Relaxed structures: Co on ZnSe(001)

The contact is strained to fit the semiconductor's face, in one or more orientations, and the learned potential PET-MAD chose the terminations. DFT then relaxed each cell, with the semiconductor's middle held.

A periodic cell with two interfaces (Co118Se54Zn48), relaxed in r2SCAN:
220
Lattice="8.0145 0 0 0 12.0218 0 -0.036 -5.5053 37.2114" pbc="T T T"
Se 0 2.004 0
Se 4.007 2.004 0
Se 0 6.011 0
Se 4.007 6.011 0
Se 0 10.018 0
Se 4.007 10.018 0
Zn 2.004 2.004 1.417
Zn 6.011 2.004 1.417
Zn 2.004 6.011 1.417
Zn 6.011 6.011 1.417
Zn 2.004 10.018 1.417
Zn 6.011 10.018 1.417
Se 2.004 0 2.834
Se 6.011 0 2.834
Se 2.004 4.007 2.834
Se 6.011 4.007 2.834
Se 2.004 8.014 2.834
Se 6.011 8.014 2.834
Zn 0 0 4.25
Zn 4.007 0 4.25
Zn 0 4.007 4.25
Zn 4.007 4.007 4.25
Zn 0 8.014 4.25
Zn 4.007 8.014 4.25
Se 0 2.014 5.657
Se 4.025 2.016 5.683
Se 4.013 6.005 5.695
Se 8 6.007 5.666
Se 0.005 10.014 5.654
Se 4.027 10.008 5.663
Zn 2.018 9.857 7.04
Zn 2.001 2.181 7.056
Zn 6.035 2.166 7.092
Zn 1.989 6.001 7.109
Zn 6.018 6.008 7.149
Zn 6.026 9.858 7.071
Se 2.042 0.006 8.339
Se 6.067 -0.009 8.388
Se 1.775 4.037 8.601
Se 6.187 4.032 8.645
Se 1.808 7.986 8.56
Se 6.201 7.995 8.613
Zn 3.97 3.98 9.34
Zn 3.993 8.063 9.337
Zn 0.064 -0.169 9.68
Zn 4.044 0.028 9.667
Se 3.913 1.999 11.215
Se 0.207 9.883 11.207
Se 3.998 10.082 11.165
Se 3.955 6.076 11.327
Se 7.999 1.724 11.356
Se 0.01 6.088 11.443
Zn 6.019 8.547 12.519
Zn 6.01 3.771 12.566
Co 1.87 8.595 12.611
Co 1.995 -1.075 12.651
Co 5.931 -1.069 12.728
Co 1.999 1.35 12.712
Co 5.937 1.336 12.727
Co 1.968 3.751 12.762
Co 1.989 6.175 12.762
Co 5.974 6.167 12.81
Co 7.983 0.186 13.437
Co 3.965 0.15 13.514
Co 3.989 2.572 13.548
Co -0.004 4.945 13.533
Co 3.972 4.942 13.524
Co 3.963 7.377 13.494
Co 7.997 7.385 13.533
Co 3.951 9.731 13.545
Co 7.992 2.595 13.559
Co 7.961 9.825 13.563
Co 1.936 0.144 14.852
Co 5.99 0.147 14.86
Co 5.972 2.548 14.896
Co 1.982 2.551 14.86
Co 5.981 4.935 14.898
Co 1.98 4.961 14.878
Co 1.969 7.378 14.866
Co 5.968 7.394 14.878
Co 1.952 9.77 14.854
Co 5.953 9.774 14.886
Co 3.963 -1.046 15.663
Co 7.984 -1.044 15.682
Co 3.964 1.34 15.663
Co 7.997 1.348 15.66
Co 3.982 3.757 15.698
Co 7.989 3.758 15.707
Co 3.967 6.171 15.652
Co 7.998 6.17 15.668
Co 3.964 8.569 15.704
Co 7.996 8.575 15.698
Co 1.969 -1.056 17.049
Co 1.969 1.35 17.046
Co 5.976 1.355 17.04
Co 5.976 6.162 17.038
Co 5.965 -1.055 17.052
Co 1.972 3.761 17.071
Co 5.982 3.763 17.095
Co 1.971 6.167 17.054
Co 1.963 8.564 17.072
Co 5.973 8.56 17.082
Co 3.975 0.15 17.844
Co 7.979 0.152 17.842
Co 3.98 -2.253 17.866
Co 7.978 -2.249 17.866
Co 7.981 2.55 17.858
Co 3.977 2.55 17.855
Co 3.977 4.965 17.859
Co 7.983 4.967 17.863
Co 3.98 7.361 17.87
Co 7.979 7.363 17.868
Co 1.968 -2.263 19.242
Co 5.976 -2.262 19.246
Co 1.968 0.158 19.217
Co 5.978 0.158 19.218
Co 1.972 2.564 19.237
Co 5.977 2.561 19.239
Co 1.971 4.972 19.248
Co 5.978 4.974 19.247
Co 1.97 7.36 19.254
Co 5.976 7.358 19.254
Co 3.974 -1.046 20.029
Co 7.982 -1.047 20.028
Co 3.973 1.348 20.03
Co 7.983 1.348 20.032
Co 3.974 3.763 20.034
Co 7.982 3.762 20.034
Co 3.974 6.159 20.063
Co 7.985 6.16 20.063
Co 3.974 8.563 20.057
Co 7.983 8.562 20.057
Co 1.971 -1.041 21.383
Co 5.977 -1.039 21.385
Co 1.971 1.361 21.408
Co 5.978 1.359 21.41
Co 1.97 3.779 21.408
Co 5.978 3.779 21.409
Co 1.97 6.178 21.474
Co 5.978 6.179 21.478
Co 1.97 8.552 21.454
Co 5.978 8.552 21.453
Co 3.974 2.557 22.143
Co 7.982 2.556 22.143
Co 3.975 -2.248 22.173
Co 7.983 -2.248 22.172
Co 3.975 7.362 22.243
Co 7.982 7.362 22.245
Co 3.974 0.142 22.255
Co 7.982 0.141 22.257
Co 3.974 4.958 22.269
Co 7.984 4.958 22.268
Co 1.971 -2.173 23.518
Co 5.978 -2.175 23.515
Co 1.971 0.208 23.548
Co 5.977 0.206 23.552
Co 1.971 2.592 23.558
Co 5.978 2.589 23.555
Co 1.971 4.987 23.593
Co 5.978 4.986 23.59
Co 1.971 7.36 23.721
Co 5.977 7.358 23.725
Co 3.974 -3.443 24.356
Co 7.982 -3.442 24.355
Co 3.976 -1.055 24.389
Co 7.981 -1.056 24.386
Co 3.974 1.417 24.361
Co 7.982 1.416 24.36
Co 3.976 3.712 24.377
Co 7.98 3.711 24.375
Co 3.975 6.162 24.403
Co 7.981 6.161 24.404
Se 1.971 -3.07 25.707
Se 5.977 -3.061 25.707
Zn 1.973 2.793 26.035
Zn 5.979 2.79 26.031
Se 3.968 0.246 26.365
Se 7.98 0.245 26.362
Se 3.971 4.882 26.414
Se 7.98 4.878 26.413
Zn 1.968 6.463 26.39
Zn 5.977 6.466 26.385
Zn 1.966 0.294 27.912
Zn 5.973 0.296 27.908
Se 1.968 2.601 28.553
Se 5.976 2.602 28.551
Se 1.967 6.753 28.76
Se 5.976 6.76 28.755
Se 1.967 -1.794 28.889
Se 5.975 -1.791 28.888
Zn 3.972 2.559 30.056
Zn 7.978 2.56 30.057
Zn 3.973 6.529 30.062
Zn 7.978 6.528 30.063
Zn 3.971 -1.552 30.233
Zn 7.978 -1.552 30.234
Se 3.971 0.559 31.514
Se 7.979 0.559 31.515
Se 3.972 4.519 31.509
Se 7.978 4.518 31.51
Se 3.972 -3.56 31.623
Se 7.978 -3.56 31.623
Zn 1.968 -3.502 32.961
Zn 5.975 -3.502 32.961
Zn 1.968 0.506 32.961
Zn 5.975 0.506 32.961
Zn 1.968 4.513 32.961
Zn 5.975 4.513 32.961
Se 1.968 -1.498 34.378
Se 5.975 -1.498 34.378
Se 1.968 2.509 34.378
Se 5.975 2.509 34.378
Se 1.968 6.516 34.378
Se 5.975 6.516 34.378
Zn 3.971 -1.498 35.795
Zn 7.979 -1.498 35.795
Zn 3.971 2.509 35.795
Zn 7.979 2.509 35.795
Zn 3.971 6.516 35.795
Zn 7.979 6.516 35.795
